Relaxed structures: Cd(0001) on NaCl(001) (rock salt structure)

The metal film is strained to fit the substrate, and the learned potential PET-MAD placed it. DFT then relaxed the substrate's upper half and the film's two nearest planes, with the rest of the film rigid.

The interface (48 Cd, 18 Cl and 18 Na atoms), relaxed in r2SCAN+rVV10:
84
Lattice="3.9366 7.8732 0 -7.8732 7.8732 0 0 0 28.6901" pbc="T T F"
Cl -3.935 3.937 5.5
Cl 0.001 3.937 5.5
Cl -7.872 7.873 5.5
Cl -3.935 7.873 5.5
Cl 0.001 7.873 5.5
Cl -3.935 11.81 5.5
Na -1.966 1.969 5.595
Na -5.903 5.905 5.595
Na -1.966 5.905 5.595
Na 1.97 5.905 5.595
Na -5.903 9.842 5.595
Na -1.966 9.842 5.595
Na 0 0 8.342
Cl -1.968 1.968 8.342
Na -3.937 3.937 8.342
Na 0 3.937 8.342
Cl -5.905 5.905 8.342
Cl -1.968 5.905 8.342
Cl 1.968 5.905 8.342
Na -3.937 7.873 8.342
Na 0 7.873 8.342
Cl -5.905 9.841 8.342
Cl -1.968 9.841 8.342
Na -3.937 11.81 8.342
Na -1.967 1.968 11.139
Na -5.904 5.908 11.128
Na -1.969 5.894 11.124
Na 1.966 5.905 11.13
Na -5.911 9.839 11.141
Na -1.966 9.843 11.14
Cl 0.003 3.937 11.178
Cl -3.929 7.869 11.207
Cl -0.008 7.867 11.209
Cl 3.935 7.87 11.174
Cl -3.936 11.815 11.214
Cl -0.005 11.811 11.181
Cd -3.461 7.263 14.642
Cd -0.505 7.268 14.649
Cd -3.785 12.491 14.643
Cd -0.831 12.499 14.736
Cd -0.184 2.007 14.844
Cd -1.817 4.634 14.816
Cd 1.136 4.628 14.81
Cd -6.414 7.252 14.808
Cd 2.446 7.252 14.815
Cd -5.105 9.874 14.891
Cd -2.151 9.883 14.915
Cd 0.805 9.884 14.88
Cd -3.404 5.507 17.535
Cd -0.115 0.246 17.58
Cd -1.753 2.88 17.63
Cd 1.196 2.876 17.611
Cd -0.449 5.51 17.557
Cd 2.51 5.496 17.583
Cd -5.029 8.113 17.59
Cd -2.082 8.113 17.584
Cd 0.863 8.121 17.579
Cd -3.726 10.755 17.587
Cd -0.772 10.756 17.609
Cd -2.416 13.367 17.565
Cd -0.187 1.998 20.303
Cd -1.827 4.623 20.303
Cd 1.125 4.623 20.303
Cd -6.42 7.247 20.303
Cd -3.468 7.247 20.303
Cd -0.515 7.247 20.303
Cd 2.437 7.247 20.303
Cd -5.108 9.871 20.303
Cd -2.155 9.871 20.303
Cd 0.797 9.871 20.303
Cd -3.796 12.496 20.303
Cd -0.843 12.496 20.303
Cd -0.078 0.249 23.088
Cd -1.718 2.873 23.088
Cd 1.234 2.873 23.088
Cd -3.358 5.497 23.088
Cd -0.406 5.497 23.088
Cd 2.547 5.497 23.088
Cd -4.999 8.122 23.088
Cd -2.046 8.122 23.088
Cd 0.906 8.122 23.088
Cd -3.686 10.746 23.088
Cd -0.734 10.746 23.088
Cd -2.374 13.371 23.088

The substrate's slab alone (18 Cl and 18 Na atoms), relaxed in r2SCAN+rVV10:
36
Lattice="3.9366 7.8732 0 -7.8732 7.8732 0 0 0 28.6901" pbc="T T F"
Cl -3.935 3.937 5.5
Cl 0.001 3.937 5.5
Cl -7.872 7.873 5.5
Cl -3.935 7.873 5.5
Cl 0.001 7.873 5.5
Cl -3.935 11.81 5.5
Na -1.966 1.969 5.595
Na -5.903 5.905 5.595
Na -1.966 5.905 5.595
Na 1.97 5.905 5.595
Na -5.903 9.842 5.595
Na -1.966 9.842 5.595
Na 0 0 8.342
Cl -1.968 1.968 8.342
Na -3.937 3.937 8.342
Na 0 3.937 8.342
Cl -5.905 5.905 8.342
Cl -1.968 5.905 8.342
Cl 1.968 5.905 8.342
Na -3.937 7.873 8.342
Na 0 7.873 8.342
Cl -5.905 9.841 8.342
Cl -1.968 9.841 8.342
Na -3.937 11.81 8.342
Na -1.956 1.976 11.089
Na -5.893 5.913 11.089
Na -1.956 5.913 11.089
Na 1.98 5.913 11.089
Na -5.893 9.849 11.089
Na -1.956 9.849 11.089
Cl -3.926 3.943 11.181
Cl 0.01 3.943 11.181
Cl -7.863 7.88 11.181
Cl -3.926 7.88 11.181
Cl 0.01 7.88 11.181
Cl -3.926 11.816 11.181

The strained film alone (48 Cd atoms), relaxed in r2SCAN+rVV10:
48
Lattice="3.9366 7.8732 0 -7.8732 7.8732 0 0 0 28.6901" pbc="T T F"
Cd -0.173 2.023 13.465
Cd -1.813 4.648 13.465
Cd 1.139 4.648 13.465
Cd -6.406 7.272 13.465
Cd -3.453 7.272 13.465
Cd -0.501 7.272 13.465
Cd 2.452 7.272 13.465
Cd -5.094 9.897 13.465
Cd -2.141 9.897 13.465
Cd 0.811 9.897 13.465
Cd -3.781 12.521 13.465
Cd -0.829 12.521 13.465
Cd -0.122 0.266 16.236
Cd -1.762 2.89 16.236
Cd 1.19 2.89 16.236
Cd -3.403 5.514 16.236
Cd -0.45 5.514 16.236
Cd 2.502 5.514 16.236
Cd -5.043 8.139 16.236
Cd -2.091 8.139 16.236
Cd 0.862 8.139 16.236
Cd -3.731 10.763 16.236
Cd -0.778 10.763 16.237
Cd -2.419 13.388 16.236
Cd -0.192 2.019 18.951
Cd -1.832 4.644 18.951
Cd 1.12 4.644 18.951
Cd -6.425 7.268 18.951
Cd -3.472 7.268 18.951
Cd -0.52 7.268 18.951
Cd 2.432 7.268 18.951
Cd -5.113 9.892 18.951
Cd -2.16 9.892 18.951
Cd 0.792 9.892 18.951
Cd -3.8 12.517 18.951
Cd -0.848 12.517 18.951
Cd -0.083 0.27 21.736
Cd -1.723 2.894 21.736
Cd 1.23 2.894 21.736
Cd -3.363 5.518 21.736
Cd -0.411 5.518 21.736
Cd 2.542 5.518 21.736
Cd -5.003 8.143 21.736
Cd -2.051 8.143 21.736
Cd 0.902 8.143 21.736
Cd -3.691 10.767 21.736
Cd -0.739 10.767 21.736
Cd -2.379 13.392 21.736
